Relaxed crystal structures

Mg14InPb (P4/mmm), relaxed in r2SCAN:
{"group": "P4/mmm", "cell": {"a": 6.358, "c": 9.023}, "sites": [["Mg", "1a", 0, 0, 0], ["Mg", "1c", 0.5, 0.5, 0], ["Mg", "2e", 0, 0.5, 0.5], ["Mg", "2f", 0, 0.5, 0], ["Mg", "8r", 0.248, 0.248, 0.2504], ["In", "1b", 0, 0, 0.5], ["Pb", "1d", 0.5, 0.5, 0.5]]}

Mg6Ti2N (P-3m1), relaxed in r2SCAN:
{"group": "P-3m1", "cell": {"a": 3.109, "c": 20.009}, "sites": [["N", "1a", 0, 0, 0], ["Ti", "2d", "1/3", "2/3", 0.0538], ["Mg", "2d", "2/3", "1/3", 0.1768], ["Mg", "2d", "1/3", "2/3", 0.3064], ["Mg", "2d", "2/3", "1/3", 0.4355]]}

Mg14BeAl (P4/mmm), relaxed in r2SCAN:
{"group": "P4/mmm", "cell": {"a": 6.285, "c": 8.573}, "sites": [["Mg", "1a", 0, 0, 0], ["Mg", "1c", 0.5, 0.5, 0], ["Mg", "2e", 0, 0.5, 0.5], ["Mg", "2f", 0, 0.5, 0], ["Mg", "8r", 0.2537, 0.2537, 0.2664], ["Al", "1b", 0, 0, 0.5], ["Be", "1d", 0.5, 0.5, 0.5]]}

Mg15Be3Al2 (P-6m2), relaxed in r2SCAN:
{"group": "P-6m2", "cell": {"a": 9.833, "c": 4.738}, "sites": [["Mg", "3j", 0.1038, 0.8962, 0], ["Mg", "3j", 0.4439, 0.5561, 0], ["Mg", "3j", 0.7745, 0.2255, 0], ["Mg", "6m", 0.0152, 0.3307, 0.5], ["Be", "3k", 0.5967, 0.4033, 0.5], ["Al", "1b", 0, 0, 0.5], ["Al", "1d", "1/3", "2/3", 0.5]]}

Mg14CdPb (P-3m1), relaxed in r2SCAN:
{"group": "P-3m1", "cell": {"a": 3.238, "c": 40.604}, "sites": [["Pb", "1a", 0, 0, 0], ["Cd", "1b", 0, 0, 0.5], ["Mg", "2d", "1/3", "2/3", 0.0665], ["Mg", "2c", 0, 0, 0.129], ["Mg", "2d", "1/3", "2/3", 0.1916], ["Mg", "2c", 0, 0, 0.254], ["Mg", "2d", "1/3", "2/3", 0.3164], ["Mg", "2c", 0, 0, 0.3789], ["Mg", "2d", "1/3", "2/3", 0.4411]]}

Mg6CdBi (P-6m2), relaxed in PBEsol:
{"group": "P-6m2", "cell": {"a": 3.279, "c": 20.247}, "sites": [["Mg", "2g", 0, 0, 0.116], ["Mg", "2g", 0, 0, 0.3649], ["Mg", "2h", "1/3", "2/3", 0.2408], ["Cd", "1c", "1/3", "2/3", 0], ["Bi", "1d", "1/3", "2/3", 0.5]]}

Mg8Ag7Bi (P4/mmm), relaxed in r2SCAN:
{"group": "P4/mmm", "cell": {"a": 3.335, "c": 27.517}, "sites": [["Bi", "1a", 0, 0, 0], ["Mg", "2h", 0.5, 0.5, 0.086], ["Ag", "2g", 0, 0, 0.1449], ["Mg", "2h", 0.5, 0.5, 0.2033], ["Ag", "2g", 0, 0, 0.2621], ["Mg", "2h", 0.5, 0.5, 0.3219], ["Ag", "2g", 0, 0, 0.3812], ["Mg", "2h", 0.5, 0.5, 0.4406], ["Ag", "1b", 0, 0, 0.5]]}

Mg5Hf3N2 (P-3m1), relaxed in r2SCAN:
{"group": "P-3m1", "cell": {"a": 3.181, "c": 20.643}, "sites": [["Hf", "1a", 0, 0, 0], ["N", "2d", "1/3", "2/3", 0.062], ["Hf", "2d", "2/3", "1/3", 0.1278], ["Mg", "2c", 0, 0, 0.2504], ["Mg", "2d", "2/3", "1/3", 0.3752], ["Mg", "1b", 0, 0, 0.5]]}

Mg32Hf4BiN3 (P-3m1), relaxed in r2SCAN:
{"group": "P-3m1", "cell": {"a": 3.214, "c": 94.708}, "sites": [["N", "1a", 0, 0, 0], ["Hf", "2d", "1/3", "2/3", 0.0143], ["N", "2d", "2/3", "1/3", 0.0273], ["Hf", "2c", 0, 0, 0.0409], ["Mg", "2d", "1/3", "2/3", 0.0677], ["Mg", "2d", "2/3", "1/3", 0.095], ["Mg", "2d", "1/3", "2/3", 0.1217], ["Mg", "2d", "2/3", "1/3", 0.1485], ["Mg", "2d", "1/3", "2/3", 0.1753], ["Mg", "2d", "2/3", "1/3", 0.2022], ["Mg", "2d", "1/3", "2/3", 0.229], ["Mg", "2d", "2/3", "1/3", 0.2559], ["Mg", "2d", "1/3", "2/3", 0.2827], ["Mg", "2d", "2/3", "1/3", 0.3096], ["Mg", "2d", "1/3", "2/3", 0.3365], ["Mg", "2d", "2/3", "1/3", 0.3633], ["Mg", "2d", "1/3", "2/3", 0.3902], ["Mg", "2d", "2/3", "1/3", 0.4171], ["Mg", "2d", "1/3", "2/3", 0.444], ["Mg", "2d", "2/3", "1/3", 0.4708], ["Bi", "1b", 0, 0, 0.5]]}

Mg36Hf4BiN3 (P-3m1), relaxed in r2SCAN:
{"group": "P-3m1", "cell": {"a": 3.205, "c": 105.478}, "sites": [["N", "1a", 0, 0, 0], ["Hf", "2d", "1/3", "2/3", 0.0128], ["N", "2d", "2/3", "1/3", 0.0245], ["Hf", "2c", 0, 0, 0.0368], ["Mg", "2d", "1/3", "2/3", 0.0609], ["Mg", "2d", "2/3", "1/3", 0.0855], ["Mg", "2d", "1/3", "2/3", 0.1097], ["Mg", "2d", "2/3", "1/3", 0.1339], ["Mg", "2d", "1/3", "2/3", 0.1581], ["Mg", "2d", "2/3", "1/3", 0.1824], ["Mg", "2d", "1/3", "2/3", 0.2067], ["Mg", "2d", "2/3", "1/3", 0.2309], ["Mg", "2d", "1/3", "2/3", 0.2552], ["Mg", "2d", "2/3", "1/3", 0.2795], ["Mg", "2d", "1/3", "2/3", 0.3037], ["Mg", "2d", "2/3", "1/3", 0.3279], ["Mg", "2d", "1/3", "2/3", 0.3522], ["Mg", "2d", "2/3", "1/3", 0.3764], ["Mg", "2d", "1/3", "2/3", 0.4006], ["Mg", "2d", "2/3", "1/3", 0.4249], ["Mg", "2d", "1/3", "2/3", 0.4491], ["Mg", "2d", "2/3", "1/3", 0.4732], ["Bi", "1b", 0, 0, 0.5]]}

Mg29Hf6BiN4 (P3m1), no spin, relaxed in r2SCAN:
{"group": "P3m1", "cell": {"a": 3.212, "c": 92.226}, "sites": [["Bi", "1a", 0, 0, 0], ["Mg", "1c", "2/3", "1/3", 0.03], ["Mg", "1b", "1/3", "2/3", 0.0575], ["Mg", "1c", "2/3", "1/3", 0.0852], ["Mg", "1b", "1/3", "2/3", 0.1128], ["Mg", "1c", "2/3", "1/3", 0.1404], ["Mg", "1b", "1/3", "2/3", 0.1681], ["Mg", "1c", "2/3", "1/3", 0.1957], ["Mg", "1b", "1/3", "2/3", 0.2233], ["Mg", "1c", "2/3", "1/3", 0.2509], ["Mg", "1b", "1/3", "2/3", 0.2785], ["Mg", "1c", "2/3", "1/3", 0.306], ["Mg", "1b", "1/3", "2/3", 0.3335], ["Mg", "1c", "2/3", "1/3", 0.361], ["Mg", "1b", "1/3", "2/3", 0.3886], ["Mg", "1a", 0, 0, 0.4163], ["Hf", "1b", "1/3", "2/3", 0.4435], ["N", "1c", "2/3", "1/3", 0.4579], ["Hf", "1a", 0, 0, 0.4715], ["N", "1b", "1/3", "2/3", 0.4854], ["Hf", "1c", "2/3", "1/3", 0.5004], ["Hf", "1a", 0, 0, 0.5272], ["N", "1b", "1/3", "2/3", 0.5422], ["Hf", "1c", "2/3", "1/3", 0.5562], ["N", "1a", 0, 0, 0.5698], ["Hf", "1b", "1/3", "2/3", 0.5841], ["Mg", "1c", "2/3", "1/3", 0.6114], ["Mg", "1b", "1/3", "2/3", 0.6389], ["Mg", "1c", "2/3", "1/3", 0.6665], ["Mg", "1b", "1/3", "2/3", 0.694], ["Mg", "1c", "2/3", "1/3", 0.7216], ["Mg", "1b", "1/3", "2/3", 0.7491], ["Mg", "1c", "2/3", "1/3", 0.7768], ["Mg", "1b", "1/3", "2/3", 0.8044], ["Mg", "1c", "2/3", "1/3", 0.832], ["Mg", "1b", "1/3", "2/3", 0.8596], ["Mg", "1c", "2/3", "1/3", 0.8872], ["Mg", "1b", "1/3", "2/3", 0.9149], ["Mg", "1c", "2/3", "1/3", 0.9425], ["Mg", "1b", "1/3", "2/3", 0.97]]}

Mg29Hf6BiN4 (P3m1), relaxed in r2SCAN:
{"group": "P3m1", "cell": {"a": 3.212, "c": 92.205}, "sites": [["Bi", "1a", 0, 0, 0], ["Mg", "1c", "2/3", "1/3", 0.03], ["Mg", "1b", "1/3", "2/3", 0.0575], ["Mg", "1c", "2/3", "1/3", 0.0851], ["Mg", "1b", "1/3", "2/3", 0.1128], ["Mg", "1c", "2/3", "1/3", 0.1404], ["Mg", "1b", "1/3", "2/3", 0.168], ["Mg", "1c", "2/3", "1/3", 0.1956], ["Mg", "1b", "1/3", "2/3", 0.2233], ["Mg", "1c", "2/3", "1/3", 0.2509], ["Mg", "1b", "1/3", "2/3", 0.2785], ["Mg", "1c", "2/3", "1/3", 0.306], ["Mg", "1b", "1/3", "2/3", 0.3336], ["Mg", "1c", "2/3", "1/3", 0.361], ["Mg", "1b", "1/3", "2/3", 0.3886], ["Mg", "1a", 0, 0, 0.4163], ["Hf", "1b", "1/3", "2/3", 0.4436], ["N", "1c", "2/3", "1/3", 0.4579], ["Hf", "1a", 0, 0, 0.4715], ["N", "1b", "1/3", "2/3", 0.4855], ["Hf", "1c", "2/3", "1/3", 0.5004], ["Hf", "1a", 0, 0, 0.5273], ["N", "1b", "1/3", "2/3", 0.5422], ["Hf", "1c", "2/3", "1/3", 0.5562], ["N", "1a", 0, 0, 0.5698], ["Hf", "1b", "1/3", "2/3", 0.5841], ["Mg", "1c", "2/3", "1/3", 0.6114], ["Mg", "1b", "1/3", "2/3", 0.639], ["Mg", "1c", "2/3", "1/3", 0.6665], ["Mg", "1b", "1/3", "2/3", 0.694], ["Mg", "1c", "2/3", "1/3", 0.7216], ["Mg", "1b", "1/3", "2/3", 0.7492], ["Mg", "1c", "2/3", "1/3", 0.7768], ["Mg", "1b", "1/3", "2/3", 0.8044], ["Mg", "1c", "2/3", "1/3", 0.832], ["Mg", "1b", "1/3", "2/3", 0.8596], ["Mg", "1c", "2/3", "1/3", 0.8872], ["Mg", "1b", "1/3", "2/3", 0.9149], ["Mg", "1c", "2/3", "1/3", 0.9425], ["Mg", "1b", "1/3", "2/3", 0.97]]}

Mg8Hf3BiN2 (P-3m1), relaxed in PBEsol:
{"group": "P-3m1", "cell": {"a": 3.223, "c": 30.793}, "sites": [["Hf", "1a", 0, 0, 0], ["N", "2d", "1/3", "2/3", 0.0419], ["Hf", "2d", "2/3", "1/3", 0.082], ["Mg", "2c", 0, 0, 0.163], ["Mg", "2d", "2/3", "1/3", 0.2462], ["Mg", "2d", "1/3", "2/3", 0.3287], ["Mg", "2d", "2/3", "1/3", 0.4105], ["Bi", "1b", 0, 0, 0.5]]}

Mg29Hf6BiN4 (P2/m), relaxed in r2SCAN:
{"group": "P2/m", "cell": {"a": 5.523, "b": 3.213, "c": 92.809, "beta": 89.88}, "sites": [["Hf", "2m", 0.3318, 0, 0.0133], ["Hf", "2n", 0.8318, 0.5, 0.0134], ["N", "2m", -0.0017, 0, 0.0283], ["N", "2n", 0.4983, 0.5, 0.0283], ["Hf", "2m", 0.6643, 0, 0.0422], ["Hf", "2n", 0.1643, 0.5, 0.0422], ["N", "2m", 0.3301, 0, 0.0557], ["N", "2n", 0.8302, 0.5, 0.0557], ["Hf", "2m", -0.0036, 0, 0.07], ["Hf", "2n", 0.4964, 0.5, 0.07], ["Mg", "2m", 0.6583, 0, 0.0972], ["Mg", "2n", 0.1587, 0.5, 0.0972], ["Mg", "2m", -0.0078, 0, 0.1248], ["Mg", "2n", 0.4921, 0.5, 0.1248], ["Mg", "2m", 0.6555, 0, 0.1524], ["Mg", "2n", 0.1554, 0.5, 0.1523], ["Mg", "2m", -0.0103, 0, 0.1799], ["Mg", "2n", 0.4904, 0.5, 0.18], ["Mg", "2m", 0.6548, 0, 0.2077], ["Mg", "2n", 0.155, 0.5, 0.2075], ["Mg", "2m", -0.0044, 0, 0.2353], ["Mg", "2n", 0.4869, 0.5, 0.2351], ["Bi", "2m", 0.6662, 0, 0.264], ["Mg", "2n", 0.1662, 0.5, 0.264], ["Mg", "2m", 0.3361, 0, 0.2928], ["Mg", "2n", 0.8449, 0.5, 0.2929], ["Mg", "2m", 0.6763, 0, 0.3203], ["Mg", "2n", 0.1765, 0.5, 0.3206], ["Mg", "2m", 0.3409, 0, 0.3482], ["Mg", "2n", 0.84, 0.5, 0.3481], ["Mg", "2m", 0.6745, 0, 0.3758], ["Mg", "2n", 0.1744, 0.5, 0.3758], ["Mg", "2m", 0.3377, 0, 0.4034], ["Mg", "2n", 0.8377, 0.5, 0.4034], ["Mg", "2m", 0.6715, 0, 0.431], ["Mg", "2n", 0.1712, 0.5, 0.431], ["Mg", "2m", 0.3347, 0, 0.4586], ["Mg", "2n", 0.8346, 0.5, 0.4586], ["Mg", "2m", 0.6684, 0, 0.4862], ["Mg", "2n", 0.1683, 0.5, 0.4862]]}
